Relaxed point defects in Sr3SbAs2 (P-62m)

Each is one defect in a periodic cell, named by the atoms that it adds and removes. Nearby atoms may have rearranged, and its site needn't be the most stable one. Unless it was free, the lattice is the bulk crystal's, which may come from another functional.

One Sr vacancy (As16Sb8Sr23, charge -2), loosely relaxed in r2SCAN+rVV10:
47
Lattice="-4.2321 7.3303 -6.3385 4.2321 -7.3303 -6.3385 -12.6964 -7.3303 0" pbc="T T T"
As -8.543 -4.705 -11.482
As -4.204 -2.466 -11.362
Sb -12.651 -7.372 -10.886
Sr -11.074 -10.041 -9.512
Sr -2.579 -4.675 -9.513
Sr -11.104 -4.602 -9.516
Sr -7.055 -2.679 -9.515
Sr -3.047 -0.03 -9.512
Sb -12.65 -7.37 -8.143
Sb -4.011 -7.297 -8.144
Sb -8.603 0.038 -8.131
As -12.739 -2.468 -7.651
As -4.205 -2.466 -7.67
As -4.222 2.417 -7.658
As -8.534 -9.858 -7.582
As 0.042 -4.931 -7.586
As -8.543 -4.706 -7.55
Sr -5.696 -9.599 -6.497
Sr -9.804 -7.296 -6.462
Sr -5.685 -4.97 -6.481
Sr -1.343 -2.428 -6.352
Sr -5.683 -0.036 -6.42
Sr -1.362 2.34 -6.384
Sr -1.451 -7.366 -6.278
Sr 2.871 -4.988 -6.314
Sr -5.576 4.902 -6.344
Sr -9.929 -2.269 -6.2
Sr -14.035 0.034 -6.232
Sr -9.917 2.361 -6.215
As -12.768 -2.531 -5.111
As -4.203 -2.488 -5.124
As -4.19 2.4 -5.107
As -8.506 -9.797 -5.042
As 0.011 -4.914 -5.035
As -8.499 -4.804 -5.021
Sb -12.664 -7.353 -4.556
Sb -4.372 -7.293 -4.564
Sb -8.245 0.032 -4.549
Sr -11.115 -10.003 -3.176
Sr -7.419 -7.302 -3.176
Sr -2.756 -4.663 -3.177
Sr -11.176 -4.618 -3.175
Sr -6.859 -2.679 -3.175
Sr -3.102 -0.042 -3.176
Sb -12.664 -7.356 -1.796
As -8.499 -4.804 -1.334
As -4.201 -2.489 -1.23

One Sr vacancy (As16Sb8Sr23, charge -1, atomic moments summing to 0.5 μB), loosely relaxed in r2SCAN+rVV10:
47
Lattice="-4.2321 7.3303 -6.3385 4.2321 -7.3303 -6.3385 -12.6964 -7.3303 0" pbc="T T T"
As -8.544 -4.679 -11.496
As -4.201 -2.471 -11.366
Sb -12.656 -7.372 -10.884
Sr -11.083 -10.047 -9.519
Sr -11.111 -4.615 -9.518
Sr -2.569 -4.647 -9.519
Sr -7.009 -2.7 -9.518
Sr -3.049 -0.021 -9.519
Sb -4.025 -7.293 -8.157
Sb -12.657 -7.373 -8.144
Sb -8.584 0.024 -8.141
As -4.201 -2.47 -7.667
As -4.225 2.417 -7.655
As -8.546 -9.861 -7.582
As 0.034 -4.935 -7.588
As -12.742 -2.47 -7.647
As -8.544 -4.678 -7.536
Sr -5.727 -9.574 -6.503
Sr -9.825 -7.298 -6.462
Sr -5.676 -4.961 -6.461
Sr -5.67 -0.037 -6.417
Sr -1.369 2.333 -6.378
Sr -1.436 -7.367 -6.272
Sr 2.864 -4.996 -6.308
Sr -1.336 -2.428 -6.343
Sr -5.569 4.903 -6.343
Sr -9.96 -2.244 -6.187
Sr -14.057 0.031 -6.227
Sr -9.908 2.369 -6.228
As -12.778 -2.531 -5.113
As -4.202 -2.489 -5.126
As -4.199 2.395 -5.107
As -8.51 -9.799 -5.048
As 0.008 -4.913 -5.039
As -8.489 -4.798 -5.028
Sb -12.66 -7.353 -4.555
Sb -4.349 -7.306 -4.552
Sb -8.261 0.034 -4.532
Sr -11.119 -10.008 -3.181
Sr -7.432 -7.335 -3.181
Sr -11.184 -4.632 -3.18
Sr -2.724 -4.648 -3.18
Sr -6.829 -2.709 -3.178
Sr -3.095 -0.033 -3.18
Sb -12.66 -7.356 -1.797
As -8.489 -4.799 -1.327
As -4.201 -2.488 -1.23

One Sb vacancy (As16Sb7Sr24, charge -1, atomic moments summing to 0.9 μB), loosely relaxed in r2SCAN+rVV10:
47
Lattice="-4.2321 7.3303 -6.3385 4.2321 -7.3303 -6.3385 -12.6964 -7.3303 0" pbc="T T T"
As -4.228 -2.426 -11.376
As -8.465 -4.869 -11.247
Sb -0.002 -0.007 -9.661
Sr -7.346 -7.31 -9.481
Sr -2.646 -4.645 -9.479
Sr -11.025 -4.433 -9.491
Sr 1.69 -2.931 -9.482
Sr -6.921 -2.691 -9.483
Sr -3.358 0.014 -9.493
Sb -4.231 -7.327 -8.114
Sb -8.465 0 -8.103
As -8.474 -4.879 -7.709
As 0.037 -4.896 -7.687
As -4.249 2.465 -7.697
As -8.486 -9.803 -7.563
As -12.721 -2.432 -7.572
As -4.22 -2.431 -7.59
Sr -1.42 2.333 -6.463
Sr -9.915 -7.275 -6.411
Sr -1.349 -2.44 -6.41
Sr -5.578 -9.758 -6.338
Sr -1.453 -7.279 -6.335
Sr -5.674 -4.925 -6.314
Sr -9.818 -2.438 -6.288
Sr -5.675 0.042 -6.286
Sr -9.909 2.415 -6.319
Sr -14.171 0.054 -6.176
Sr -5.559 4.911 -6.174
Sr 2.814 -4.989 -6.14
As -12.716 -2.485 -5.053
As -4.213 -2.439 -5.052
As -8.481 -9.748 -5.043
As -8.484 -4.904 -4.94
As -0.029 -4.854 -4.914
As -4.19 2.418 -4.927
Sb 0.001 -0.001 -4.598
Sb -4.238 -7.323 -4.524
Sb -8.472 0.013 -4.526
Sr -6.932 -2.715 -3.152
Sr -7.369 -7.284 -3.136
Sr -11.1 -4.649 -3.136
Sr -2.69 -4.6 -3.132
Sr 1.534 -2.702 -3.126
Sr -3.124 -0.012 -3.133
Sb -0.002 0.004 -1.694
As -8.488 -4.904 -1.352
As -4.203 -2.428 -1.235

One Sb vacancy (As16Sb7Sr24, charge -3), loosely relaxed in r2SCAN+rVV10:
47
Lattice="-4.2321 7.3303 -6.3385 4.2321 -7.3303 -6.3385 -12.6964 -7.3303 0" pbc="T T T"
As -4.23 -2.428 -11.398
As -8.458 -4.873 -11.029
Sr -11.015 -10.186 -9.492
Sr -7.341 -7.325 -9.467
Sr -2.662 -4.639 -9.482
Sr -11.07 -4.464 -9.48
Sr -6.905 -2.682 -9.471
Sr -3.32 -0.005 -9.492
Sb -0.012 -0.01 -9.35
Sb -4.238 -7.323 -8.103
Sb -8.466 -0.007 -8.099
As -8.469 -4.875 -7.863
As 0.033 -4.901 -7.873
As -4.261 2.459 -7.879
As -8.479 -9.79 -7.572
As -12.704 -2.443 -7.584
As -4.217 -2.43 -7.579
Sr -9.857 -7.193 -6.391
Sr -1.294 -2.528 -6.401
Sr -1.541 2.357 -6.43
Sr -5.513 -9.889 -6.338
Sr -1.398 -7.183 -6.339
Sr -5.775 -4.921 -6.308
Sr -9.769 -2.522 -6.288
Sr -5.627 0.136 -6.286
Sr -14.019 0.17 -6.26
Sr -10.043 2.411 -6.329
Sr 2.681 -4.944 -6.207
Sr -5.54 4.768 -6.237
As -8.476 -9.772 -5.052
As -12.718 -2.463 -5.062
As -4.213 -2.432 -5.054
As -8.486 -4.9 -4.777
As -0.029 -4.854 -4.753
As -4.198 2.417 -4.756
Sb 0 0 -4.598
Sb -4.231 -7.34 -4.537
Sb -8.479 0.021 -4.534
Sr -7.342 -7.321 -3.176
Sr -11.139 -4.644 -3.156
Sr -2.712 -4.617 -3.153
Sr -6.917 -2.691 -3.169
Sr 1.541 -2.684 -3.13
Sr -3.102 -0.022 -3.136
Sb -12.689 -7.327 -1.632
As -8.477 -4.895 -1.608
As -4.231 -2.438 -1.244

One As vacancy (As15Sb8Sr24, charge +1), relaxed in r2SCAN+rVV10:
47
Lattice="-4.2321 7.3303 -6.3385 4.2321 -7.3303 -6.3385 -12.6964 -7.3303 0" pbc="T T T"
As -8.515 -4.836 -11.403
As -4.242 -2.42 -11.365
Sb -12.694 -7.159 -10.892
Sr -11.16 -9.972 -9.554
Sr -7.312 -7.336 -9.553
Sr -2.687 -4.65 -9.494
Sr -6.923 -2.676 -9.489
Sr -3.113 0.032 -9.499
Sr -11.019 -4.737 -9.386
Sb -4.187 -7.327 -8.143
Sb -8.451 0.026 -8.109
Sb -0.016 0.015 -8.141
As -8.46 -9.785 -7.829
As -12.698 -2.445 -7.842
As -8.432 -4.934 -7.597
As -0.012 -4.89 -7.626
As -4.24 -2.446 -7.607
As -4.26 2.439 -7.558
Sr -9.857 -12.228 -6.467
Sr -5.656 -9.707 -6.439
Sr -9.888 -7.411 -6.41
Sr -1.386 -2.406 -6.355
Sr -14.17 -0.011 -6.367
Sr -1.488 -7.323 -6.31
Sr -5.592 -4.957 -6.339
Sr -14.054 -4.948 -6.326
Sr -9.853 -2.415 -6.35
Sr -5.692 -0.011 -6.313
Sr -9.844 2.425 -6.287
Sr -5.633 4.963 -6.272
As -8.47 -4.962 -5.067
As 0.036 -4.877 -5.077
As -4.224 -2.463 -5.058
As -12.7 -2.443 -5.077
As -4.216 2.451 -5.028
Sb -12.6 -7.419 -4.553
Sb -8.466 -0.031 -4.551
Sb -4.338 -7.392 -4.521
Sr -11.141 -4.674 -3.214
Sr -6.885 -2.675 -3.168
Sr -3.102 -0.039 -3.167
Sr -2.705 -4.641 -3.146
Sr -7.287 -7.151 -3.014
Sr 1.369 -2.777 -3.033
Sb -0.028 -0.049 -1.802
As -8.475 -4.847 -1.255
As -4.235 -2.431 -1.239

One As vacancy (As15Sb8Sr24, charge -1, atomic moments summing to 0.9 μB), relaxed in r2SCAN+rVV10:
47
Lattice="-4.2321 7.3303 -6.3385 4.2321 -7.3303 -6.3385 -12.6964 -7.3303 0" pbc="T T T"
As -4.245 -2.42 -11.379
As -8.493 -4.851 -11.282
Sb -12.714 -7.149 -10.897
Sr -11.167 -9.971 -9.54
Sr -7.321 -7.319 -9.532
Sr -2.68 -4.652 -9.505
Sr -6.938 -2.692 -9.49
Sr -3.134 0.062 -9.496
Sr -11.012 -4.724 -9.4
Sb -4.19 -7.328 -8.138
Sb -8.449 0.023 -8.11
Sb -0.027 0.039 -8.136
As -0.011 -4.887 -7.795
As -12.699 -2.443 -7.816
As -8.465 -9.784 -7.733
As -8.427 -4.909 -7.721
As -4.263 2.427 -7.654
As -4.238 -2.447 -7.61
Sr 2.738 -4.922 -6.474
Sr -5.592 -9.774 -6.435
Sr -9.86 -7.308 -6.412
Sr -1.353 -2.472 -6.371
Sr -14.136 0.049 -6.356
Sr -1.443 -7.266 -6.335
Sr -5.655 -4.952 -6.344
Sr -9.822 -2.465 -6.347
Sr -5.66 0.035 -6.31
Sr -9.905 2.426 -6.302
Sr -1.429 2.386 -6.307
Sr -5.605 4.897 -6.273
As -4.218 -2.467 -5.064
As -12.699 -2.441 -5.074
As 0.009 -4.887 -4.968
As -8.461 -4.933 -4.943
As -4.221 2.446 -4.901
Sb -12.592 -7.436 -4.557
Sb -8.468 -0.023 -4.555
Sb -4.326 -7.389 -4.532
Sr -11.126 -4.675 -3.193
Sr -2.661 -4.652 -3.151
Sr -6.903 -2.7 -3.177
Sr -3.106 -0.029 -3.18
Sr -7.289 -7.151 -3.031
Sr 1.368 -2.804 -3.048
Sb -0.019 -0.067 -1.796
As -8.473 -4.856 -1.378
As -4.231 -2.434 -1.25

One As vacancy (As15Sb8Sr24, charge -3), relaxed in r2SCAN+rVV10:
47
Lattice="-4.2321 7.3303 -6.3385 4.2321 -7.3303 -6.3385 -12.6964 -7.3303 0" pbc="T T T"
As -4.251 -2.413 -11.406
As -8.476 -4.871 -11.084
Sb -12.716 -7.16 -10.906
Sr -11.116 -9.918 -9.522
Sr -7.319 -7.363 -9.511
Sr -2.742 -4.642 -9.526
Sr -6.916 -2.666 -9.499
Sr -3.131 0.053 -9.492
Sr -11.06 -4.708 -9.422
Sb -12.723 -7.278 -8.125
Sb -4.2 -7.326 -8.131
As -0.01 -4.887 -8.076
Sb -8.442 0.017 -8.105
As -8.43 -4.896 -7.93
As -12.7 -2.44 -7.783
As -4.265 2.421 -7.798
As -8.467 -9.781 -7.568
As -4.236 -2.449 -7.602
Sr 2.58 -4.958 -6.473
Sr -5.486 -9.883 -6.418
Sr -9.819 -7.159 -6.399
Sr -1.37 -7.152 -6.369
Sr -1.286 -2.591 -6.389
Sr -14.076 0.163 -6.358
Sr -5.782 -4.947 -6.34
Sr -9.752 -2.565 -6.347
Sr -5.605 0.127 -6.294
Sr -10.023 2.425 -6.314
Sr -1.55 2.378 -6.3
Sr -5.555 4.792 -6.269
As -4.212 -2.475 -5.08
As -12.7 -2.443 -5.121
As -0.003 -4.894 -4.795
As -8.47 -4.913 -4.742
As -4.219 2.45 -4.68
Sb -12.605 -7.437 -4.564
Sb -8.478 -0.02 -4.565
Sb -4.298 -7.376 -4.548
Sr -11.175 -4.656 -3.165
Sr -2.655 -4.662 -3.154
Sr -6.889 -2.679 -3.185
Sr -3.076 -0.079 -3.198
Sr -7.267 -7.2 -3.058
Sr 1.383 -2.788 -3.058
Sb -0.016 -0.071 -1.783
As -8.469 -4.863 -1.588
As -4.231 -2.436 -1.254

One interstitial Sb atom (As16Sb9Sr24, charge +1), relaxed in r2SCAN+rVV10:
49
Lattice="-4.2321 7.3303 -6.3385 4.2321 -7.3303 -6.3385 -12.6964 -7.3303 0" pbc="T T T"
As -8.45 -4.864 -11.409
As -4.205 -2.5 -11.425
Sb -0.12 0.132 -10.875
Sr -7.272 -7.299 -9.605
Sr -6.872 -2.651 -9.554
Sr -2.714 -4.699 -9.545
Sr -11.092 -4.637 -9.51
Sr 1.501 -2.623 -9.535
Sr -3.164 -0.09 -9.519
Sb -4.221 -7.344 -8.201
Sb -8.364 0.006 -8.162
Sb -12.743 -7.239 -8.076
As -8.416 -9.785 -8.018
As -12.991 -2.353 -7.759
As -0.066 -4.96 -7.717
As -8.412 -4.727 -7.728
As -4.171 -2.475 -7.632
As -4.228 2.296 -7.477
Sr -9.746 -7.223 -6.62
Sr 2.78 -4.941 -6.568
Sr -5.542 -9.699 -6.451
Sr -1.487 -7.437 -6.408
Sr -5.56 -4.933 -6.415
Sr -1.314 -2.485 -6.397
Sr -10.004 -2.333 -6.404
Sr -5.688 -0.1 -6.312
Sr -14.178 -0.008 -6.303
Sr -9.812 2.365 -6.336
Sr -5.577 4.858 -6.296
Sr -14.026 -4.879 -6.194
As -0.051 -5.051 -5.191
As -8.424 -4.764 -5.206
Sb -8.451 -9.835 -5.117
As -4.13 -2.479 -5.088
As -4.182 2.352 -4.968
As -12.724 -2.464 -4.797
Sb -4.144 -7.309 -4.587
Sb -8.459 -0.071 -4.602
Sb -12.108 -7.823 -4.456
As -9.641 -8.251 -3.41
Sr -7.064 -6.967 -3.21
Sr -10.978 -4.769 -3.203
Sr -2.641 -4.68 -3.184
Sr 1.445 -3.385 -3.153
Sr -6.896 -2.694 -3.222
Sr -3.222 -0.115 -3.128
Sb -0.152 -0.071 -1.842
As -8.421 -4.885 -1.254
As -4.193 -2.518 -1.286

One interstitial Sb atom (As16Sb9Sr24, charge +3), loosely relaxed in r2SCAN+rVV10:
49
Lattice="-4.2321 7.3303 -6.3385 4.2321 -7.3303 -6.3385 -12.6964 -7.3303 0" pbc="T T T"
As -4.186 -2.505 -11.465
As -8.454 -4.895 -11.416
Sb -10.066 -6.105 -9.705
Sr -10.101 -2.92 -9.601
Sr -11.074 -10.101 -9.495
Sr -7.14 -7.418 -9.519
Sr -2.637 -4.626 -9.499
Sr -6.621 -2.844 -9.55
Sb -12.763 -4.979 -9.379
Sr -3.304 -0.092 -9.449
Sb -0.206 -0.271 -8.267
Sb -8.526 -0.329 -8.162
Sb -4.155 -7.216 -8.148
As -8.439 -9.798 -7.744
As -8.609 -4.991 -7.75
As -12.672 -2.68 -7.674
As 0.085 -4.906 -7.598
As -4.264 -2.574 -7.551
As -4.299 2.34 -7.598
Sr -5.517 -9.865 -6.708
Sr -13.987 0.044 -6.547
Sr -9.915 2.309 -6.494
Sr -1.424 -7.394 -6.391
Sr -5.636 4.811 -6.351
Sr -9.799 -12.273 -6.296
Sr -9.963 -7.342 -6.319
Sr -5.743 -5.048 -6.286
Sr -1.46 -2.548 -6.272
Sr -5.724 -0.106 -6.307
Sr -1.509 2.2 -6.263
Sr -9.786 -2.537 -6.09
As -8.358 -9.794 -5.221
As -12.753 -2.542 -5.167
As 0.04 -4.99 -5.063
As -4.272 -2.583 -5.029
As -4.274 2.38 -5.045
As -8.536 -4.925 -4.723
Sb -4.226 -7.627 -4.598
Sb -8.436 0.115 -4.577
Sb -0.036 -0.122 -4.526
Sr -7.336 -7.265 -3.333
Sr -11.262 -4.765 -3.201
Sr -2.723 -4.804 -3.179
Sr 1.455 -2.799 -3.203
Sr -6.856 -2.608 -3.205
Sr -3.112 -0.078 -3.131
As -8.451 -4.923 -1.798
Sb 0.016 -0.101 -1.604
As -4.207 -2.535 -1.317

One interstitial Sb atom (As16Sb9Sr24, charge -1), relaxed in r2SCAN+rVV10:
49
Lattice="-4.2321 7.3303 -6.3385 4.2321 -7.3303 -6.3385 -12.6964 -7.3303 0" pbc="T T T"
As -4.182 -2.473 -11.419
Sb -12.763 -7.21 -10.841
As -8.428 -4.903 -10.845
Sr -6.742 -2.564 -9.654
Sr -7.157 -7.501 -9.57
Sr -2.699 -4.615 -9.506
Sr -3.101 0.115 -9.482
Sr -11.254 -4.556 -9.432
Sr 1.265 -2.573 -9.338
As -13.109 -2.395 -8.35
As -8.33 -4.934 -8.335
Sb -8.326 0.039 -8.179
Sb -4.166 -7.354 -8.076
Sb -12.759 -7.187 -8.06
As -8.503 -9.7 -7.744
As -0.075 -4.838 -7.591
As -4.321 -2.446 -7.602
As -4.239 2.547 -7.607
Sr -9.83 -12.11 -6.338
Sr -5.663 -9.904 -6.335
Sr -1.406 -7.327 -6.335
Sr -9.763 -7.199 -6.336
Sr -5.684 -5.033 -6.337
Sr -14.067 -4.591 -6.333
Sr -8.596 -2.682 -6.333
Sr -1.476 -2.308 -6.33
Sb -11.57 -1.986 -6.336
Sr -14.142 0.044 -6.333
Sr -5.619 0.11 -6.335
Sr -10.007 2.277 -6.332
Sr -5.579 5.049 -6.338
As -0.075 -4.84 -5.076
As -4.324 -2.448 -5.074
As -4.24 2.547 -5.064
As -8.505 -9.702 -4.925
Sb -4.173 -7.36 -4.596
Sb -12.764 -7.186 -4.609
Sb -8.321 0.044 -4.495
As -8.337 -4.932 -4.335
As -13.106 -2.394 -4.321
Sr 1.257 -2.569 -3.332
Sr -11.26 -4.558 -3.236
Sr -2.701 -4.612 -3.167
Sr -3.106 0.114 -3.185
Sr -7.164 -7.5 -3.103
Sr -6.744 -2.558 -3.024
Sb -12.764 -7.209 -1.827
As -8.429 -4.898 -1.825
As -4.184 -2.474 -1.252

One interstitial Sb atom (As16Sb9Sr24, charge -3), relaxed in r2SCAN+rVV10:
49
Lattice="-4.2321 7.3303 -6.3385 4.2321 -7.3303 -6.3385 -12.6964 -7.3303 0" pbc="T T T"
As -8.05 -4.921 -11.647
As -4.17 -2.489 -11.472
Sb -0.232 -0.084 -10.908
Sr -7.228 -7.323 -9.509
Sb -9.509 -4.894 -9.515
Sr -2.713 -4.645 -9.512
Sr -12.525 -4.549 -9.509
Sr -6.783 -2.833 -9.51
Sr 1.48 -2.618 -9.513
Sr -3.223 -0.069 -9.512
Sb -4.204 -7.357 -8.116
Sb -8.313 -0.197 -8.132
Sb -0.233 -0.085 -8.107
As -0.02 -4.906 -8.008
As -4.2 2.427 -7.904
As -8.523 -9.741 -7.707
As -4.17 -2.489 -7.547
As -12.804 -2.384 -7.462
As -8.054 -4.922 -7.378
Sr -9.907 -7.15 -6.465
Sr 2.591 -4.929 -6.451
Sr -9.654 2.328 -6.53
Sr -1.306 -7.215 -6.381
Sr -9.811 -2.607 -6.381
Sr -5.581 -9.938 -6.297
Sr -1.276 -2.601 -6.327
Sr -5.538 0.115 -6.291
Sr -5.507 4.73 -6.343
Sr -14.139 0.179 -6.213
Sr -1.642 2.403 -6.22
Sr -5.428 -5.001 -6.15
As -8.574 -9.713 -5.216
As -12.752 -2.409 -4.971
As -4.139 -2.441 -5.02
As 0.032 -4.903 -4.773
As -4.252 2.424 -4.67
Sb -12.624 -7.258 -4.568
As -8.376 -4.939 -4.599
Sb -8.437 -0.027 -4.561
Sb -4.085 -7.527 -4.548
Sr -7.268 -7.512 -3.169
Sr -2.587 -4.736 -3.174
Sr -11.162 -4.623 -3.171
Sr -6.841 -2.617 -3.171
Sr 1.376 -2.592 -3.172
Sr -3.029 -0.025 -3.175
Sb -12.624 -7.259 -1.772
As -8.377 -4.938 -1.743
As -4.135 -2.439 -1.322

One interstitial As atom (As17Sb8Sr24, charge +1), relaxed in r2SCAN+rVV10:
49
Lattice="-4.2321 7.3303 -6.3385 4.2321 -7.3303 -6.3385 -12.6964 -7.3303 0" pbc="T T T"
As -8.493 -4.708 -11.484
As -4.158 -2.45 -11.393
Sb 0.162 -0.288 -10.761
Sr -7.121 -6.754 -9.708
Sr -11.058 -4.776 -9.456
Sr -2.583 -4.601 -9.523
Sr -6.888 -2.603 -9.483
Sr 1.598 -2.92 -9.371
Sr -3.013 -0.121 -9.374
As -8.23 -9.154 -8.644
Sb -4.235 -7.333 -8.195
Sb -8.451 0.015 -8.117
Sb -12.551 -7.453 -8.027
As -12.668 -2.416 -7.888
As -8.433 -4.82 -7.571
As -4.202 -2.483 -7.589
As -4.107 2.393 -7.598
As -0.088 -4.989 -7.51
As -8.65 -10.576 -6.894
Sr -13.931 -4.822 -6.355
Sr -14.089 -0.037 -6.36
Sr -5.635 -0.016 -6.353
Sr -9.826 2.472 -6.405
Sr -5.768 -9.625 -6.287
Sr -9.715 -7.469 -6.327
Sr -1.516 -7.435 -6.298
Sr -5.594 -4.944 -6.316
Sr -9.93 -2.386 -6.339
Sr -1.363 -2.441 -6.261
Sr -5.522 4.854 -6.337
Sr 2.59 -5.567 -6.09
As -8.454 -4.857 -5.056
As -4.228 -2.464 -5.051
As -4.126 2.384 -5.059
As -0.136 -4.99 -4.965
As -12.621 -2.338 -4.823
Sb -12.65 -7.31 -4.569
Sb -8.361 0.072 -4.591
As -8.405 -9.795 -4.469
Sb -4.226 -7.29 -4.522
Sr -6.9 -2.651 -3.202
Sr 1.517 -2.719 -3.161
Sr -3.07 -0.026 -3.207
Sr -7.298 -7.196 -3.089
Sr -11.121 -4.667 -3.136
Sr -2.671 -4.644 -3.132
Sb -12.673 -7.336 -1.824
As -8.469 -4.761 -1.299
As -4.154 -2.421 -1.265

One interstitial As atom (As17Sb8Sr24, charge +3), loosely relaxed in r2SCAN+rVV10:
49
Lattice="-4.2321 7.3303 -6.3385 4.2321 -7.3303 -6.3385 -12.6964 -7.3303 0" pbc="T T T"
As -8.222 -5.06 -11.545
As -4.198 -2.384 -11.478
Sb -12.625 -7.38 -10.88
Sr -11.136 -4.75 -9.47
Sr -2.681 -4.52 -9.496
Sr -6.761 -2.758 -9.533
Sr 1.524 -2.719 -9.452
Sr -3.093 -0.002 -9.537
Sr -7.532 -7.437 -9.013
Sb -4.337 -7.307 -8.174
Sb -8.306 -0.034 -8.237
Sb -12.654 -7.379 -8.134
As -8.462 -4.958 -7.562
As -0.042 -4.835 -7.615
As -12.704 -2.517 -7.645
As -4.246 -2.443 -7.592
As -4.269 2.452 -7.644
As -8.52 -9.894 -7.502
Sr -9.652 2.532 -6.609
Sr -9.711 -2.486 -6.501
Sr -14.267 -0.023 -6.491
Sr -1.446 -7.296 -6.401
Sr -5.678 0.01 -6.358
Sr -1.465 2.322 -6.436
Sr -5.591 4.965 -6.379
Sr -5.653 -9.79 -6.323
Sr 2.8 -5.012 -6.276
Sr -5.598 -4.929 -6.274
Sr -1.409 -2.352 -6.317
Sr -9.99 -7.388 -6.207
As -11.189 0.043 -5.569
As -12.554 -2.317 -5.173
As -0.04 -4.859 -5.076
As -4.286 -2.419 -5.053
As -4.27 2.468 -5.101
As -8.457 -9.854 -4.971
As -8.464 -4.916 -5.018
Sb -4.177 -7.462 -4.626
Sb -8.662 0.087 -4.551
Sb -0.08 0.123 -4.554
Sr -11.156 -4.614 -3.159
Sr -2.641 -4.611 -3.234
Sr 1.462 -2.667 -3.2
Sr -6.932 -2.642 -3.203
Sr -3.137 0.091 -3.187
Sr -7.257 -7.372 -3.141
Sb -0.068 0.046 -1.826
As -4.179 -2.324 -1.357
As -8.43 -4.854 -1.346

One interstitial As atom (As17Sb8Sr24, charge -1), relaxed in r2SCAN+rVV10:
49
Lattice="-4.2321 7.3303 -6.3385 4.2321 -7.3303 -6.3385 -12.6964 -7.3303 0" pbc="T T T"
As -8.505 -4.765 -11.363
As -4.186 -2.414 -11.382
Sb 0.008 -0.093 -10.792
Sr -7.306 -7.146 -9.588
Sr -11.18 -4.672 -9.523
Sr -2.707 -4.657 -9.512
Sr -6.984 -2.609 -9.474
Sr 1.54 -2.723 -9.429
Sr -3.081 -0.025 -9.423
As -8.36 -9.627 -8.274
Sb -4.289 -7.323 -8.128
Sb -8.407 0.099 -8.076
Sb -12.667 -7.341 -8.045
As -12.696 -2.39 -7.76
As -0.161 -4.987 -7.647
As -8.48 -4.836 -7.602
As -4.256 -2.431 -7.608
As -4.139 2.422 -7.607
Sr 2.52 -5.62 -6.424
Sr -5.627 -4.914 -6.35
Sr -5.849 -9.624 -6.272
Sr -9.724 -7.48 -6.301
Sr -1.557 -7.406 -6.34
Sr -13.965 -4.808 -6.309
Sr -9.971 -2.357 -6.343
Sr -1.38 -2.442 -6.348
Sr -14.137 -0.045 -6.314
Sr -5.681 0.03 -6.314
Sr -9.852 2.485 -6.282
Sr -5.539 4.868 -6.332
As -8.83 -10.512 -5.97
As -0.135 -4.998 -5.08
As -8.468 -4.808 -5.076
As -4.249 -2.438 -5.064
As -4.147 2.419 -5.051
As -12.689 -2.399 -4.804
Sb -12.638 -7.397 -4.634
Sb -4.221 -7.224 -4.502
Sb -8.467 0.025 -4.548
As -8.166 -9.29 -4.054
Sr -11.064 -10.109 -3.317
Sr -3.059 -0.064 -3.269
Sr -11.125 -4.707 -3.166
Sr -6.97 -2.615 -3.16
Sr -2.647 -4.614 -3.149
Sr -7.18 -6.841 -2.983
Sb 0.09 -0.177 -1.896
As -4.186 -2.419 -1.261
As -8.52 -4.726 -1.182

One interstitial As atom (As17Sb8Sr24, charge -3), relaxed in r2SCAN+rVV10:
49
Lattice="-4.2321 7.3303 -6.3385 4.2321 -7.3303 -6.3385 -12.6964 -7.3303 0" pbc="T T T"
As -8.094 -4.923 -11.599
As -4.184 -2.48 -11.46
Sb -0.201 -0.059 -10.908
Sr -7.268 -7.294 -9.509
As -9.337 -4.906 -9.505
Sr -12.177 -4.561 -9.509
Sr -2.711 -4.643 -9.509
Sr -6.838 -2.838 -9.509
Sr 1.48 -2.638 -9.507
Sr -3.209 -0.052 -9.509
Sb -4.215 -7.344 -8.12
Sb -8.353 -0.186 -8.13
Sb -0.201 -0.059 -8.111
As -0.022 -4.907 -7.993
As -4.227 2.422 -7.903
As -8.517 -9.751 -7.687
As -4.185 -2.48 -7.558
As -12.795 -2.397 -7.488
As -8.09 -4.924 -7.416
Sr -9.693 2.342 -6.511
Sr -9.906 -7.17 -6.447
Sr -1.326 -7.214 -6.374
Sr 2.591 -4.941 -6.434
Sr -9.809 -2.588 -6.357
Sr -5.577 -9.918 -6.325
Sr -1.284 -2.592 -6.334
Sr -5.559 0.117 -6.304
Sr -5.517 4.739 -6.347
Sr -5.458 -4.989 -6.167
Sr -14.138 0.16 -6.234
Sr -1.64 2.389 -6.248
As -8.564 -9.727 -5.191
As -12.75 -2.422 -4.993
As -4.154 -2.436 -5.029
As 0.006 -4.907 -4.776
As -4.254 2.424 -4.687
Sb -12.629 -7.296 -4.567
As -8.41 -4.928 -4.602
Sb -8.448 -0.014 -4.56
Sb -4.121 -7.517 -4.549
Sr -7.28 -7.497 -3.171
Sr -2.609 -4.728 -3.17
Sr -11.199 -4.639 -3.169
Sr -6.846 -2.603 -3.17
Sr 1.418 -2.642 -3.17
Sr -3.038 -0.02 -3.171
Sb -12.629 -7.297 -1.775
As -8.409 -4.928 -1.739
As -4.155 -2.437 -1.312
